Relaxed structures from a DFT study of BuSH adsorbed on dried amorphous SiO2, with strained, exposed Si and 1.4 free OH per nm²

They can include metastable forms and reference structures, such as a clean host or a free molecule. Learned potentials proposed many of the starting structures, and made any amorphous part.

A slab (C4H18O58SSi29), relaxed in r2SCAN+rVV10 with the first 34 atoms held:
110
Lattice="12.0481 0 0 -0.1842 12.0409 0 0 0 31" pbc="T T F"
H 6.495 8.504 5
H 1.397 2.37 5.221
H 5.891 4.253 5.189
H 11.44 11.547 5.236
O 0.269 11.591 5.618
O 0.771 2.226 5.933
O 8.161 3.645 6.092
H 10.633 4.226 6.212
Si 6.606 3.958 6.436
Si 6.571 8.685 6.449
Si 0.771 0.764 6.654
O 7.192 10.182 6.744
H 2.94 4.14 6.884
Si 9.444 3.98 7.027
O 5.941 2.668 7.147
O 7.549 7.546 7.092
O 5.076 8.57 7.086
O 2.237 0.405 7.21
O 6.488 5.182 7.481
O 9.145 0.083 7.704
O 11.695 0.874 7.784
O 9.067 5.368 7.81
O 3.884 10.753 7.875
O 9.703 2.679 7.951
Si 7.654 6.183 7.968
Si 7.948 10.878 8
Si 3.326 0.06 8.346
Si 10.2 1.178 8.301
Si 4.285 9.267 8.312
O 8.806 9.659 8.647
O 2.967 8.441 8.835
O 6.863 11.426 9.101
O 5.329 9.28 9.562
O 2.308 11.819 9.685
Si 2.992 4.279 8.362
O 3.07 5.873 8.531
Si 5.356 2.496 8.63
O 4.486 1.139 8.657
O 4.354 3.69 9.016
O 1.763 3.611 9.213
O 7.379 6.418 9.544
O 6.665 2.612 9.565
Si 2.872 7.037 9.605
O 10.414 1.046 9.88
Si 9.161 9.517 10.248
O 1.421 6.792 10.288
O 10.636 10.076 10.575
O 9.193 3.2 10.688
O 4.113 7.116 10.659
Si 7.11 11.614 10.689
Si 7.713 2.536 10.77
Si 1.369 3.285 10.766
O 9.027 7.995 10.772
O 11.819 3.084 10.884
O 8.075 0.963 10.963
Si 10.469 2.207 11.007
Si 7.737 7.032 10.994
Si 5.051 8.422 10.953
O 8.063 10.378 11.081
Si 2.041 0.273 11.165
O 2.11 1.912 11.258
O 6.47 7.91 11.519
O 0.331 11.874 11.48
O 1.762 4.598 11.681
O 5.835 11.803 11.678
Si 1.202 6.142 11.761
Si 11.351 10.684 11.905
O 4.294 9.358 12.022
O 7.006 3.109 12.08
O 8.053 5.918 12.117
O 11.723 6.109 12.321
O 2.836 11.618 12.261
O 10.372 1.473 12.425
O 0.264 9.5 12.483
O 1.948 7.251 12.715
Si 3.613 10.413 13.037
O 10.198 11.156 12.959
Si 6.284 0.037 13.303
Si 9.401 0.48 13.384
Si 1.201 8.544 13.396
O 7.707 11.691 13.481
Si 7.371 2.74 13.619
Si 8.195 5.731 13.735
H 2.439 3.228 13.837
O 6.168 1.587 13.884
Si 11.37 6.345 13.913
O 2.454 9.541 13.877
O 4.851 11.141 13.892
O 8.7 1.928 14.007
H 0.247 1.838 14.096
O 9.764 6.119 14.085
O 7.656 4.25 14.224
O 0.054 7.778 14.342
H 2.485 0.779 14.409
H 7.339 7.686 14.397
O 7.235 6.746 14.554
H 0.094 11.46 14.719
H 3.824 2.816 14.841
C 2.736 2.875 14.826
H 11.785 4.348 14.79
O 0.079 5.243 14.843
C 0.596 1.543 15.091
C 2.123 1.516 15.132
S 10.243 0.126 15.536
C 0.019 0.185 15.452
H 2.421 3.627 15.553
H 0.231 2.289 15.808
H 2.451 1.171 16.118
H 10.044 1.349 16.06
H 0.183 11.887 16.428

A slab (C4H18O58SSi29), relaxed in r2SCAN+rVV10 with the first 34 atoms held:
110
Lattice="12.0481 0 0 -0.1842 12.0409 0 0 0 31" pbc="T T F"
H 6.495 8.504 5
H 1.397 2.37 5.221
H 5.891 4.253 5.189
H 11.44 11.547 5.236
O 0.269 11.591 5.618
O 0.771 2.226 5.933
O 8.161 3.645 6.092
H 10.633 4.226 6.212
Si 6.606 3.958 6.436
Si 6.571 8.685 6.449
Si 0.771 0.764 6.654
O 7.192 10.182 6.744
H 2.94 4.14 6.884
Si 9.444 3.98 7.027
O 5.941 2.668 7.147
O 7.549 7.546 7.092
O 5.076 8.57 7.086
O 2.237 0.405 7.21
O 6.488 5.182 7.481
O 9.145 0.083 7.704
O 11.695 0.874 7.784
O 9.067 5.368 7.81
O 3.884 10.753 7.875
O 9.703 2.679 7.951
Si 7.654 6.183 7.968
Si 7.948 10.878 8
Si 3.326 0.06 8.346
Si 10.2 1.178 8.301
Si 4.285 9.267 8.312
O 8.806 9.659 8.647
O 2.967 8.441 8.835
O 6.863 11.426 9.101
O 5.329 9.28 9.562
O 2.308 11.819 9.685
Si 2.992 4.279 8.366
O 3.056 5.874 8.54
Si 5.357 2.497 8.63
O 4.484 1.141 8.657
O 4.358 3.695 9.015
O 1.769 3.611 9.224
O 7.38 6.42 9.545
O 6.672 2.609 9.556
Si 2.869 7.04 9.613
O 10.411 1.048 9.879
Si 9.168 9.519 10.245
O 1.425 6.8 10.318
O 10.645 10.076 10.563
O 9.193 3.2 10.701
O 4.115 7.116 10.661
Si 7.115 11.612 10.689
Si 7.71 2.538 10.771
Si 1.373 3.283 10.776
O 9.032 7.996 10.771
O 11.822 3.086 10.882
O 8.071 0.965 10.969
Si 10.473 2.207 11.008
Si 7.741 7.035 10.993
Si 5.054 8.424 10.953
O 8.072 10.381 11.079
Si 2.045 0.271 11.168
O 2.115 1.91 11.263
O 6.473 7.912 11.52
O 0.336 11.871 11.478
O 1.77 4.594 11.697
O 5.845 11.788 11.685
Si 1.21 6.135 11.784
Si 11.357 10.679 11.898
O 4.29 9.356 12.02
O 6.983 3.118 12.067
O 8.059 5.921 12.117
O 2.844 11.621 12.265
O 10.393 1.452 12.413
O 11.74 6.092 12.368
O 0.283 9.487 12.446
O 1.956 7.235 12.754
Si 3.622 10.418 13.037
O 10.2 11.133 12.953
Si 6.302 0.024 13.308
Si 9.417 0.469 13.374
Si 1.208 8.558 13.39
O 7.722 11.677 13.496
Si 7.361 2.74 13.601
Si 8.194 5.728 13.735
H 0.412 1.719 13.796
O 6.17 1.577 13.875
Si 11.358 6.37 13.944
O 2.461 9.545 13.878
O 4.869 11.123 13.894
H 3.154 1.578 14.019
O 8.695 1.93 13.95
O 9.759 6.126 14.094
O 7.653 4.246 14.216
O 0.054 7.816 14.349
H 7.32 7.681 14.379
O 7.227 6.742 14.55
C 0.56 1.97 14.85
H 0.905 3.008 14.867
O -0.025 5.26 14.941
C 3.03 1.532 15.102
H 10.583 2.713 15.142
H 1.488 0.033 15.169
H 0.813 5.523 15.329
H 11.174 11.608 15.335
S 10.329 0.415 15.51
H 3.793 0.86 15.492
C 1.626 1.076 15.48
H 3.227 2.532 15.496
C 11.276 1.991 15.572
H 1.52 1.09 16.571
H 11.402 2.211 16.634

A slab (C4H18O58SSi29), relaxed in r2SCAN+rVV10 with the first 34 atoms held:
110
Lattice="12.0481 0 0 -0.1842 12.0409 0 0 0 31" pbc="T T F"
H 6.495 8.504 5
H 1.397 2.37 5.221
H 5.891 4.253 5.189
H 11.44 11.547 5.236
O 0.269 11.591 5.618
O 0.771 2.226 5.933
O 8.161 3.645 6.092
H 10.633 4.226 6.212
Si 6.606 3.958 6.436
Si 6.571 8.685 6.449
Si 0.771 0.764 6.654
O 7.192 10.182 6.744
H 2.94 4.14 6.884
Si 9.444 3.98 7.027
O 5.941 2.668 7.147
O 7.549 7.546 7.092
O 5.076 8.57 7.086
O 2.237 0.405 7.21
O 6.488 5.182 7.481
O 9.145 0.083 7.704
O 11.695 0.874 7.784
O 9.067 5.368 7.81
O 3.884 10.753 7.875
O 9.703 2.679 7.951
Si 7.654 6.183 7.968
Si 7.948 10.878 8
Si 3.326 0.06 8.346
Si 10.2 1.178 8.301
Si 4.285 9.267 8.312
O 8.806 9.659 8.647
O 2.967 8.441 8.835
O 6.863 11.426 9.101
O 5.329 9.28 9.562
O 2.308 11.819 9.685
Si 2.994 4.283 8.363
O 3.077 5.877 8.533
Si 5.356 2.496 8.631
O 4.487 1.139 8.657
O 4.353 3.689 9.016
O 1.762 3.624 9.216
O 7.377 6.42 9.544
O 6.666 2.611 9.565
Si 2.873 7.038 9.608
O 10.415 1.048 9.88
Si 9.162 9.517 10.246
O 1.424 6.788 10.294
O 10.64 10.073 10.564
O 9.194 3.201 10.689
O 4.111 7.121 10.665
Si 7.112 11.614 10.689
Si 7.714 2.537 10.77
Si 1.371 3.292 10.768
O 9.026 7.995 10.772
O 11.82 3.09 10.885
O 8.077 0.964 10.965
Si 10.472 2.21 11.006
Si 7.735 7.035 10.994
Si 5.049 8.429 10.956
O 8.066 10.38 11.081
Si 2.04 0.276 11.162
O 2.112 1.914 11.243
O 6.468 7.914 11.521
O 0.33 11.877 11.475
O 1.767 4.598 11.692
O 5.841 11.803 11.682
Si 1.207 6.142 11.77
Si 11.352 10.682 11.894
O 4.291 9.37 12.02
O 7.006 3.111 12.079
O 8.05 5.92 12.117
O 11.731 6.107 12.335
O 2.832 11.632 12.27
O 10.379 1.474 12.423
O 0.271 9.502 12.469
O 1.952 7.255 12.721
O 10.194 11.153 12.943
Si 3.611 10.424 13.039
Si 6.289 0.038 13.307
Si 9.404 0.482 13.38
Si 1.202 8.552 13.394
O 7.711 11.692 13.49
Si 7.375 2.743 13.618
Si 8.194 5.735 13.735
H 2.196 1.6 13.821
O 6.171 1.589 13.886
Si 11.368 6.356 13.923
O 2.453 9.55 13.877
O 4.852 11.146 13.894
O 8.705 1.93 14.002
O 9.761 6.124 14.087
H 11.916 2.284 14.22
O 7.659 4.252 14.224
O 0.053 7.792 14.34
H 7.327 7.688 14.391
H 0.187 11.863 14.407
H 2.114 3.163 14.595
O 7.231 6.748 14.554
C 1.949 2.095 14.763
H 11.697 4.401 14.918
O 0.066 5.264 14.873
C 0.46 1.898 15.056
C 0.099 0.437 15.268
S 10.352 0.144 15.489
H 3.915 1.841 15.62
C 2.881 1.595 15.86
H 2.834 0.51 15.978
H 0.189 2.46 15.96
H 10.054 1.319 16.072
H 0.576 0.013 16.151
H 2.639 2.05 16.825

A slab (C4H18O58SSi29), relaxed in r2SCAN+rVV10 with the first 34 atoms held:
110
Lattice="12.0481 0 0 -0.1842 12.0409 0 0 0 31" pbc="T T F"
H 6.495 8.504 5
H 1.397 2.37 5.221
H 5.891 4.253 5.189
H 11.44 11.547 5.236
O 0.269 11.591 5.618
O 0.771 2.226 5.933
O 8.161 3.645 6.092
H 10.633 4.226 6.212
Si 6.606 3.958 6.436
Si 6.571 8.685 6.449
Si 0.771 0.764 6.654
O 7.192 10.182 6.744
H 2.94 4.14 6.884
Si 9.444 3.98 7.027
O 5.941 2.668 7.147
O 7.549 7.546 7.092
O 5.076 8.57 7.086
O 2.237 0.405 7.21
O 6.488 5.182 7.481
O 9.145 0.083 7.704
O 11.695 0.874 7.784
O 9.067 5.368 7.81
O 3.884 10.753 7.875
O 9.703 2.679 7.951
Si 7.654 6.183 7.968
Si 7.948 10.878 8
Si 3.326 0.06 8.346
Si 10.2 1.178 8.301
Si 4.285 9.267 8.312
O 8.806 9.659 8.647
O 2.967 8.441 8.835
O 6.863 11.426 9.101
O 5.329 9.28 9.562
O 2.308 11.819 9.685
Si 2.994 4.279 8.363
O 3.067 5.872 8.537
Si 5.357 2.495 8.631
O 4.486 1.139 8.657
O 4.356 3.69 9.017
O 1.764 3.612 9.214
O 7.379 6.418 9.545
O 6.67 2.607 9.56
Si 2.872 7.039 9.608
O 10.409 1.045 9.878
Si 9.165 9.516 10.245
O 1.42 6.801 10.296
O 10.644 10.07 10.561
O 9.191 3.197 10.699
O 4.112 7.118 10.663
Si 7.112 11.61 10.69
Si 7.709 2.535 10.774
Si 1.367 3.283 10.765
O 9.029 7.994 10.771
O 11.817 3.085 10.877
O 8.07 0.962 10.972
Si 10.47 2.204 11.007
Si 7.739 7.032 10.995
Si 5.052 8.425 10.954
O 8.069 10.378 11.08
Si 2.041 0.271 11.167
O 2.107 1.91 11.253
O 6.47 7.909 11.521
O 0.335 11.864 11.479
O 1.763 4.597 11.681
O 5.843 11.789 11.689
Si 1.201 6.138 11.76
Si 11.351 10.674 11.898
O 4.292 9.362 12.021
O 6.989 3.114 12.074
O 8.06 5.921 12.121
O 11.728 6.105 12.333
O 2.837 11.627 12.272
O 10.388 1.447 12.412
O 0.265 9.48 12.463
O 1.952 7.231 12.734
O 10.189 11.133 12.944
Si 3.615 10.418 13.038
Si 6.293 0.029 13.313
Si 9.405 0.469 13.376
Si 1.203 8.544 13.389
O 7.714 11.678 13.503
Si 7.37 2.739 13.61
Si 8.2 5.725 13.739
O 6.172 1.581 13.883
Si 11.366 6.338 13.921
O 2.455 9.536 13.873
O 4.853 11.136 13.899
O 8.706 1.932 13.963
H 1.768 2.995 14.002
O 9.767 6.112 14.095
H -0.019 1.545 14.182
O 7.649 4.248 14.222
H 2.934 1.707 14.321
O 0.064 7.778 14.349
H 7.332 7.683 14.376
O 7.241 6.745 14.556
C 2.513 2.636 14.714
H 3.321 3.37 14.733
O -0.016 5.18 14.86
H 0.891 5.336 15.131
C 11.747 1.604 15.232
H 10.939 11.328 15.344
H 11.287 2.578 15.406
S 10.386 0.403 15.496
H 1.32 0.371 15.904
C 1.92 2.435 16.102
C 0.862 1.331 16.171
H 1.472 3.367 16.463
H 2.715 2.182 16.809
H 0.497 1.238 17.197

A slab (C4H18O58SSi29), relaxed in r2SCAN+rVV10 with the first 34 atoms held:
110
Lattice="12.0481 0 0 -0.1842 12.0409 0 0 0 31" pbc="T T F"
H 6.495 8.504 5
H 1.397 2.37 5.221
H 5.891 4.253 5.189
H 11.44 11.547 5.236
O 0.269 11.591 5.618
O 0.771 2.226 5.933
O 8.161 3.645 6.092
H 10.633 4.226 6.212
Si 6.606 3.958 6.436
Si 6.571 8.685 6.449
Si 0.771 0.764 6.654
O 7.192 10.182 6.744
H 2.94 4.14 6.884
Si 9.444 3.98 7.027
O 5.941 2.668 7.147
O 7.549 7.546 7.092
O 5.076 8.57 7.086
O 2.237 0.405 7.21
O 6.488 5.182 7.481
O 9.145 0.083 7.704
O 11.695 0.874 7.784
O 9.067 5.368 7.81
O 3.884 10.753 7.875
O 9.703 2.679 7.951
Si 7.654 6.183 7.968
Si 7.948 10.878 8
Si 3.326 0.06 8.346
Si 10.2 1.178 8.301
Si 4.285 9.267 8.312
O 8.806 9.659 8.647
O 2.967 8.441 8.835
O 6.863 11.426 9.101
O 5.329 9.28 9.562
O 2.308 11.819 9.685
Si 2.976 4.293 8.354
O 3.064 5.884 8.525
Si 5.34 2.506 8.633
O 4.484 1.141 8.653
O 4.33 3.695 9.008
O 1.738 3.631 9.193
O 6.595 2.646 9.641
O 7.395 6.403 9.553
Si 2.862 7.042 9.606
O 10.46 1.075 9.87
O 1.404 6.807 10.274
Si 9.117 9.527 10.274
O 9.167 3.244 10.551
O 4.099 7.12 10.665
O 10.536 10.164 10.713
Si 7.072 11.621 10.682
Si 7.728 2.52 10.761
Si 1.365 3.323 10.753
O 9.018 7.997 10.784
O 8.108 0.942 10.867
Si 10.451 2.292 10.926
O 11.808 3.152 10.886
Si 7.744 7.007 11.015
Si 5.052 8.418 10.955
O 7.965 10.342 11.084
Si 2.029 0.292 11.161
O 2.088 1.934 11.229
O 6.458 7.871 11.524
O 0.311 11.919 11.501
O 5.795 11.911 11.648
O 1.783 4.632 11.657
Si 1.203 6.172 11.759
O 4.312 9.387 12.01
Si 11.337 10.755 12.005
O 8.08 5.899 12.148
O 7.197 2.981 12.188
O 10.217 1.583 12.337
O 11.738 6.114 12.338
O 2.823 11.641 12.259
O 0.233 9.557 12.549
O 1.943 7.306 12.686
Si 3.606 10.431 13.024
O 10.243 11.309 13.127
Si 9.334 0.513 13.239
Si 6.264 0.068 13.281
H 4.631 4.358 13.288
O 7.695 11.699 13.33
Si 1.195 8.575 13.418
H 0.65 1.867 13.661
Si 7.523 2.651 13.748
H 2.402 3.308 13.662
Si 8.275 5.685 13.768
Si 11.429 6.331 13.95
O 2.467 9.559 13.87
O 4.85 11.167 13.868
O 6.25 1.568 13.982
H 3.695 2.195 14.079
O 9.818 6.127 14.112
O 8.804 1.745 14.232
O 7.846 4.168 14.275
C 4.195 4.283 14.288
C 3.207 3.13 14.377
O 0.078 7.789 14.359
H 3.703 5.235 14.504
H 7.343 7.577 14.519
O 7.256 6.625 14.603
H -0.02 4.314 14.817
S 0.096 2.006 14.876
O 0.182 5.267 14.856
H 5.011 4.171 15.008
H 2.081 0.865 15.589
C 2.611 2.965 15.767
C 1.621 1.815 15.871
H 2.129 3.898 16.075
H 3.414 2.769 16.488
H 1.249 1.707 16.891
